Relaxed point defects in Ca3Si2O7 (P21/c)

Each is one defect in a periodic cell, named by the atoms that it adds and removes. Nearby atoms may have rearranged, and its site needn't be the most stable one. Unless it was free, the lattice is the bulk crystal's, which may come from another functional.

One interstitial Mg atom (Ca24MgO56Si16, charge +2), loosely relaxed in r2SCAN:
97
Lattice="5.2063 0 -9.1866 7.8582 -8.89 0.0058 -7.8582 -8.89 -0.0058" pbc="T T T"
Ca 7.322 -3.961 -9.176
Ca 7.484 -13.012 -9.079
Mg 7.291 -9.904 -9.085
O 5.665 -14.622 -8.484
O 5.354 -5.985 -8.484
O 0.454 -7.977 -8.394
Si 4.557 -2.557 -8.401
O 4.404 -0.937 -8.392
O 8.084 -8.126 -8.323
O 3.324 -12.061 -8.159
Si 4.7 -11.236 -8.15
O 4.371 -9.659 -8.013
O 8.905 -5.453 -7.969
O 3.121 -3.174 -7.997
O 1.175 -5.364 -7.87
Ca 2.029 -9.713 -7.775
O 0.296 -11.269 -7.706
Ca 10.023 -9.777 -7.661
Ca -1.828 -8.259 -7.655
O 8.005 -11.122 -7.638
Ca 5.784 -8.048 -7.377
Si 8.524 -6.892 -7.348
Si 0.786 -6.83 -7.311
O 5.664 -3.063 -7.272
O 5.557 -11.822 -6.85
O 9.871 -7.57 -6.598
Si -0.83 -11.278 -6.547
O 2.11 -7.505 -6.526
Ca 1.814 -12.704 -6.307
Si 7.02 -11.207 -6.33
O -0.391 -6.809 -6.206
O 7.416 -6.752 -6.179
Ca 5.724 -14.185 -6.054
Ca 1.845 -3.825 -6.146
O -1.184 -9.823 -5.955
O -3.274 -7.699 -6
Ca 5.682 -5.212 -5.994
O 6.79 -9.705 -5.792
O 3.353 -14.291 -5.669
Si 3.204 -15.895 -5.559
O 4.601 -7.601 -5.599
O -0.486 -12.463 -5.51
O 2.042 -10.351 -5.463
O 3.346 -5.344 -5.466
O 7.502 -12.385 -5.363
Si 3.156 -6.95 -5.363
O 2.4 -1.523 -5.357
Ca 0.417 -8.467 -4.709
Ca 8.359 -8.292 -4.63
Ca -2.958 -9.427 -4.54
Ca 5.105 -9.397 -4.357
O 2.726 -16.339 -4.061
O 1.849 -12.501 -3.896
Si 1.955 -10.889 -3.938
O 2.533 -7.367 -3.92
O -2.094 -5.358 -3.772
Si 2.037 -1.94 -3.821
O 5.776 -5.327 -3.737
O 1.875 -3.536 -3.671
Ca -0.412 -12.577 -3.275
O 8.575 -10.11 -3.254
O -1.445 -8.044 -3.319
Ca 3.365 -14.052 -3.184
O 3.369 -10.461 -3.182
O 0.718 -10.214 -3.151
O 6.561 -7.942 -3.182
Ca 3.375 -5.075 -3.063
Ca -0.434 -3.653 -3.07
O -2.093 -11.106 -2.868
O -4.553 -10.29 -2.886
Si -1.845 -6.585 -2.752
Si 6.058 -6.501 -2.676
O 5.756 -10.88 -2.57
Si 4.294 -11.051 -1.907
Si -3.39 -11.003 -1.898
O -0.597 -5.978 -1.804
O -0.661 -14.637 -1.689
Ca 2.996 -7.912 -1.71
O -3.09 -6.622 -1.72
O 4.771 -6.605 -1.7
Ca -0.818 -9.564 -1.557
O 1.961 -14.608 -1.497
Ca 7.281 -9.552 -1.533
Ca -4.795 -8.09 -1.502
O 3.991 -12.554 -1.435
O -3.876 -12.442 -1.349
O 1.953 -5.82 -1.326
O -3.121 -9.795 -0.868
O 0.73 -16.808 -0.823
Si 0.645 -15.203 -0.806
O 3.887 -9.951 -0.773
O 0.796 -8.137 -0.791
Si 0.601 -6.501 -0.777
O -0.078 -3.067 -0.655
O 0.553 -11.3 -0.243
Ca -2.402 -13.883 -0.125
Ca -2.269 -5.041 -0.145

One interstitial Mg atom (Ca24MgO56Si16), loosely relaxed in r2SCAN:
97
Lattice="5.2063 0 -9.1866 7.8582 -8.89 0.0058 -7.8582 -8.89 -0.0058" pbc="T T T"
Ca 7.336 -12.894 -9.159
Ca 7.475 -3.886 -9.098
Mg 7.929 -9.98 -8.965
O 5.432 -14.791 -8.518
O 5.247 -5.79 -8.499
O 8.226 -8.015 -8.425
O 0.428 -7.946 -8.366
Si 4.691 -2.583 -8.392
Si 4.589 -11.439 -8.314
O 4.601 -0.966 -8.328
O 4.393 -9.836 -8.214
O 8.986 -5.388 -7.896
O 3.285 -3.186 -7.887
O 1.092 -5.304 -7.847
O 3.279 -12.135 -7.678
Ca 2.121 -9.708 -7.677
Ca 5.813 -8.167 -7.657
Ca -1.835 -8.237 -7.641
O 0.418 -11.226 -7.527
Ca 10.372 -9.692 -7.461
O 5.882 -11.966 -7.366
O 8.418 -11.044 -7.352
Si 8.546 -6.839 -7.356
Si 0.717 -6.776 -7.298
O 5.833 -3.106 -7.306
O 2.001 -7.461 -6.463
Si -0.783 -11.263 -6.444
Si 7.074 -11.22 -6.429
O 9.771 -7.561 -6.447
O 7.326 -6.773 -6.295
O -0.49 -6.764 -6.219
Ca 5.637 -14.136 -6.089
Ca 1.802 -12.71 -6.11
Ca 1.849 -3.765 -6.12
O -3.395 -7.767 -6.015
Ca 5.653 -5.231 -6.033
O -1.193 -9.801 -5.903
O 6.598 -9.784 -5.88
O 4.538 -7.625 -5.832
O 3.304 -14.324 -5.525
O 3.333 -5.327 -5.469
Si 3.147 -15.923 -5.442
O -0.49 -12.433 -5.377
O 7.378 -12.421 -5.405
Si 3.16 -6.931 -5.394
O 2.373 -10.286 -5.284
O 2.647 -1.483 -5.212
Ca 0.377 -8.377 -4.673
Ca 8.141 -8.304 -4.667
Ca -2.976 -9.401 -4.458
Ca 4.831 -9.44 -4.491
O 2.722 -16.38 -3.941
O 2.63 -7.36 -3.914
Si 2.013 -10.794 -3.776
O -2.215 -5.363 -3.826
O 5.689 -5.352 -3.75
O 1.893 -12.405 -3.709
O 1.872 -3.494 -3.679
Si 2.053 -1.89 -3.746
O 0.642 -10.138 -3.26
O 8.514 -10.093 -3.337
O -1.428 -7.957 -3.278
O 6.346 -8 -3.24
Ca 3.356 -14.026 -3.086
Ca -0.462 -12.509 -3.087
Ca -0.457 -3.616 -3.135
Ca 3.392 -5.022 -3.033
O -2.196 -11.006 -2.949
O 3.304 -10.262 -2.858
O 5.722 -10.978 -2.808
O -4.669 -10.254 -2.656
Si -1.877 -6.506 -2.74
Si 5.951 -6.536 -2.687
O -0.676 -5.697 -1.871
O -0.64 -14.76 -1.822
Si -3.369 -10.95 -1.836
Si 4.423 -11.002 -1.829
O -3.088 -6.578 -1.668
Ca 2.853 -7.874 -1.627
O 4.722 -6.55 -1.638
Ca -0.661 -9.61 -1.472
Ca 7.12 -9.583 -1.544
Ca -4.787 -8.084 -1.459
O 1.941 -14.633 -1.399
O 4.059 -12.504 -1.354
O -3.778 -12.414 -1.291
O 1.902 -5.631 -1.323
O 0.728 -16.897 -0.894
O 0.572 -7.828 -0.895
Si 0.588 -15.295 -0.839
O -3.058 -9.783 -0.781
Si 0.493 -6.23 -0.812
O -0.025 -3.013 -0.691
O -0.459 -12.034 -0.641
O 4.628 -9.905 -0.639
Ca -2.197 -13.79 -0.069
Ca -2.314 -4.977 -0.082

One interstitial Mg atom (Ca24MgO56Si16, charge +1, atomic moments summing to 0.3 μB), loosely relaxed in r2SCAN:
97
Lattice="5.2063 0 -9.1866 7.8582 -8.89 0.0058 -7.8582 -8.89 -0.0058" pbc="T T T"
Ca 7.343 -12.945 -9.13
Ca 7.473 -3.894 -9.104
Mg 8.022 -9.914 -8.915
O 5.458 -14.767 -8.517
O 5.235 -5.844 -8.51
O 0.434 -7.952 -8.362
O 8.17 -8.017 -8.427
Si 4.695 -2.598 -8.402
O 4.616 -0.979 -8.351
Si 4.598 -11.431 -8.337
O 4.456 -9.824 -8.261
O 8.984 -5.4 -7.909
O 3.287 -3.186 -7.881
O 1.089 -5.306 -7.844
O 3.28 -12.11 -7.717
Ca 2.139 -9.702 -7.682
Ca -1.827 -8.246 -7.647
Ca 5.776 -8.112 -7.616
O 0.435 -11.221 -7.527
O 5.9 -11.935 -7.398
O 8.388 -11.032 -7.379
Ca 10.441 -9.697 -7.408
Si 8.528 -6.841 -7.359
Si 0.718 -6.781 -7.295
O 5.848 -3.114 -7.323
Si -0.774 -11.264 -6.453
O 9.752 -7.57 -6.463
O 2.003 -7.463 -6.46
Si 7.064 -11.211 -6.421
O 7.316 -6.763 -6.292
O -0.49 -6.77 -6.215
Ca 5.642 -14.142 -6.09
Ca 1.811 -12.706 -6.117
Ca 1.845 -3.771 -6.118
O -3.424 -7.799 -6.044
Ca 5.653 -5.209 -6.018
O -1.192 -9.806 -5.907
O 6.589 -9.769 -5.893
O 4.531 -7.625 -5.807
Si 3.135 -15.93 -5.46
O 3.308 -14.331 -5.547
O 3.332 -5.32 -5.472
O -0.479 -12.43 -5.382
O 7.369 -12.416 -5.409
Si 3.153 -6.922 -5.388
O 2.408 -10.274 -5.254
O 2.644 -1.502 -5.208
Ca 0.369 -8.377 -4.67
Ca 8.136 -8.285 -4.652
Ca -2.986 -9.413 -4.467
Ca 4.82 -9.438 -4.476
O 2.709 -16.378 -3.957
O 2.62 -7.348 -3.91
Si 2.011 -10.79 -3.761
O -2.213 -5.361 -3.823
O 1.898 -12.4 -3.705
O 5.695 -5.347 -3.747
O 1.856 -3.502 -3.673
Si 2.041 -1.899 -3.741
O 8.501 -10.096 -3.351
O -1.454 -7.969 -3.286
O 0.644 -10.136 -3.229
O 6.338 -8 -3.226
Ca 3.352 -14.033 -3.09
Ca -0.464 -12.507 -3.094
Ca -0.457 -3.637 -3.13
Ca 3.395 -5.011 -3.039
O -2.209 -11.008 -2.947
O 5.707 -10.984 -2.803
O 3.26 -10.248 -2.779
Si -1.885 -6.513 -2.743
Si 5.956 -6.529 -2.684
O -4.687 -10.259 -2.648
O -0.659 -5.746 -1.88
O -0.64 -14.752 -1.813
Si -3.385 -10.954 -1.836
Si 4.426 -11.001 -1.819
Ca 2.887 -7.838 -1.66
O -3.091 -6.571 -1.666
Ca 7.14 -9.587 -1.554
O 4.728 -6.535 -1.631
Ca -0.752 -9.564 -1.514
Ca -4.791 -8.078 -1.457
O 1.948 -14.638 -1.401
O 4.011 -12.476 -1.321
O -3.775 -12.419 -1.285
O 1.91 -5.652 -1.32
O 0.723 -16.894 -0.89
O 0.628 -7.883 -0.902
Si 0.592 -15.291 -0.838
O -3.062 -9.785 -0.782
Si 0.507 -6.277 -0.82
O -0.36 -11.989 -0.66
O -0.045 -3.044 -0.702
O 4.595 -9.904 -0.618
Ca -2.207 -13.797 -0.072
Ca -2.303 -4.989 -0.077
